Relaxed crystal structures

SrMg2P2 (I4/mmm), relaxed in r2SCAN:
{"group": "I4/mmm", "cell": {"a": 4.155, "c": 13.136}, "sites": [["Sr", "2a", 0, 0, 0], ["Mg", "4d", 0, 0.5, 0.25], ["P", "4e", 0, 0, 0.3649]]}
